Relaxed structures: R-3m RbErO2(10-14) on Fd-3m Si(111)

2 cells of RbErO2(10-14) on 4 of Si(111), with [1-210] along [1-21]; the film is strained by +1.3% and −2.9% in the plane and +0.5% along its normal. The learned potential PET-MAD placed the film on the substrate, for up to three pairs of terminations. DFT then relaxed up to 6 Å on each side of the interface, with the rest of the substrate held and the rest of the film rigid, and the same atoms of each slab alone.

The interface (16 Er, 4 H, 32 O, 16 Rb and 64 Si atoms), relaxed in r2SCAN+rVV10:
132
Lattice="0 6.6516 0 -7.6806 0 0 0 0 60.48" pbc="T T F"
H -7.669 0.006 7.554
H -3.829 0.006 7.554
H -5.749 3.332 7.554
H -1.909 3.332 7.554
Si -7.672 0.004 9.048
Si -3.832 0.004 9.048
Si -5.752 3.33 9.048
Si -1.912 3.33 9.048
Si -5.753 1.111 9.804
Si -1.913 1.111 9.804
Si -7.673 4.437 9.804
Si -3.833 4.437 9.804
Si -5.751 1.112 12.153
Si -1.911 1.112 12.153
Si -7.671 4.438 12.153
Si -3.831 4.438 12.153
Si -7.671 2.22 12.933
Si -3.831 2.22 12.933
Si -5.751 5.546 12.933
Si -1.911 5.546 12.933
Si -3.84 2.217 15.279
Si 0 2.217 15.279
Si -5.76 5.543 15.279
Si -1.92 5.543 15.279
Si -3.84 0 16.063
Si 0 0 16.063
Si -5.76 3.326 16.063
Si -1.92 3.326 16.063
Si -3.84 0 18.415
Si 0 0 18.415
Si -5.76 3.326 18.415
Si -1.92 3.326 18.415
Si -5.76 1.109 19.199
Si -1.92 1.109 19.199
Si -3.84 4.434 19.199
Si 0 4.434 19.199
Si -5.76 1.109 21.551
Si -1.92 1.109 21.551
Si -3.84 4.434 21.551
Si 0 4.434 21.551
Si -3.84 2.217 22.335
Si 0 2.217 22.335
Si -5.76 5.543 22.335
Si -1.92 5.543 22.335
Si -3.84 2.217 24.686
Si 0 2.217 24.686
Si -5.76 5.543 24.686
Si -1.92 5.543 24.686
Si -3.84 0 25.47
Si 0 0 25.47
Si -5.76 3.326 25.47
Si -1.92 3.326 25.47
Si -5.725 3.335 27.83
Si -1.915 3.314 27.8
Si -0.002 6.629 27.829
Si -3.898 0.002 27.855
Si -1.934 1.087 28.54
Si -7.673 4.39 28.582
Si -3.787 4.438 28.648
Si -5.829 1.153 28.677
Si -2.053 1.124 30.869
Si -7.568 4.42 30.925
Si -3.755 4.433 31.017
Si -5.892 1.172 31.056
Si -5.684 5.58 31.684
Si -1.732 5.587 31.701
Si -3.889 2.194 31.834
Si -0.313 2.268 31.919
O -1.45 5.644 33.403
O -0.833 2.314 33.601
Rb -6.076 3.842 34.242
Rb -6.121 0.612 34.327
Er -2.593 0.692 34.309
Er -2.586 3.941 34.321
O -3.842 5.637 34.841
O -3.886 2.321 34.977
O -2.181 3.979 36.548
O -2.188 0.647 36.563
Rb -7.506 2.309 36.953
Rb -7.5 5.625 36.997
Er -3.72 5.636 37.03
Er -3.7 2.308 37.083
O -5.202 0.637 37.351
O -5.202 3.981 37.353
O -3.724 2.287 39.338
O -3.724 5.613 39.338
Er -5.255 0.659 39.6
Rb -1.416 0.66 39.601
Er -5.255 3.985 39.6
Rb -1.416 3.986 39.601
O -6.787 2.359 39.863
O -6.787 5.685 39.863
O -5.292 0.624 41.88
O -5.292 3.95 41.88
Er -6.823 2.322 42.142
Rb -2.984 2.323 42.143
Er -6.823 5.648 42.142
Rb -2.984 5.649 42.143
O -0.675 0.697 42.405
O -0.675 4.022 42.405
O -6.86 2.287 44.422
O -6.86 5.613 44.422
Rb -4.551 0.66 44.685
Er -0.71 0.659 44.684
Rb -4.551 3.986 44.685
Er -0.71 3.985 44.684
O -2.243 2.359 44.947
O -2.243 5.685 44.947
O -0.748 0.624 46.964
O -0.748 3.95 46.964
Rb -6.119 2.323 47.227
Er -2.278 2.322 47.226
Rb -6.119 5.649 47.227
Er -2.278 5.648 47.226
O -3.81 0.697 47.489
O -3.81 4.022 47.489
O -2.341 2.341 49.543
O -2.341 5.666 49.543
Er -3.829 0.676 49.833
Rb -0.093 0.673 49.832
Er -3.829 4.002 49.833
Rb -0.093 3.999 49.832
O -5.395 2.34 50.04
O -5.395 5.665 50.04
O -3.987 0.674 52.129
O -3.987 4 52.129
Er -5.574 2.339 52.23
Er -5.574 5.665 52.23
O -7.004 0.673 52.496
O -7.004 3.999 52.496
Rb -1.684 2.338 52.796
Rb -1.684 5.663 52.796

The strained slab of R-3m RbErO2(10-14) alone (16 Er, 32 O and 16 Rb atoms), relaxed in r2SCAN+rVV10:
64
Lattice="0 6.6516 0 -7.6806 0 0 0 0 32" pbc="T T F"
Rb -5.902 0.62 6.765
Rb -5.902 3.946 6.765
O -0.638 2.283 7.015
O -0.638 5.609 7.015
Er -2.04 0.62 7.289
Er -2.04 3.946 7.289
O -3.595 2.283 7.372
O -3.595 5.609 7.372
O -2.213 0.62 9.428
O -2.213 3.946 9.428
Rb -7.493 2.285 9.645
Er -3.757 2.283 9.64
Rb -7.493 5.611 9.645
Er -3.757 5.609 9.64
O -5.227 0.621 9.898
O -5.227 3.947 9.898
O -3.773 2.264 11.924
O -3.773 5.59 11.924
Er -5.303 0.636 12.186
Rb -1.464 0.637 12.187
Er -5.303 3.962 12.186
Rb -1.464 3.963 12.187
O -6.836 2.336 12.449
O -6.836 5.662 12.449
O -5.341 0.601 14.466
O -5.341 3.927 14.466
Er -6.871 2.299 14.728
Rb -3.032 2.3 14.729
Er -6.871 5.625 14.728
Rb -3.032 5.626 14.729
O -0.723 0.673 14.991
O -0.723 3.999 14.991
O -6.909 2.264 17.008
O -6.909 5.59 17.008
Rb -4.6 0.637 17.271
Er -0.759 0.636 17.27
Rb -4.6 3.963 17.271
Er -0.759 3.962 17.27
O -2.291 2.336 17.533
O -2.291 5.662 17.533
O -0.796 0.601 19.549
O -0.796 3.927 19.549
Rb -6.168 2.3 19.813
Er -2.327 2.299 19.812
Rb -6.168 5.626 19.813
Er -2.327 5.625 19.812
O -3.859 0.673 20.075
O -3.859 3.999 20.075
O -2.39 2.317 22.129
O -2.39 5.643 22.129
Rb -0.142 0.65 22.418
Er -3.878 0.653 22.419
Er -3.878 3.978 22.419
Rb -0.142 3.976 22.418
O -5.443 2.316 22.626
O -5.443 5.642 22.626
O -4.035 0.651 24.715
O -4.035 3.977 24.715
Er -5.623 2.316 24.816
Er -5.623 5.642 24.816
O -7.052 0.65 25.082
O -7.052 3.976 25.082
Rb -1.733 2.314 25.382
Rb -1.733 5.64 25.382
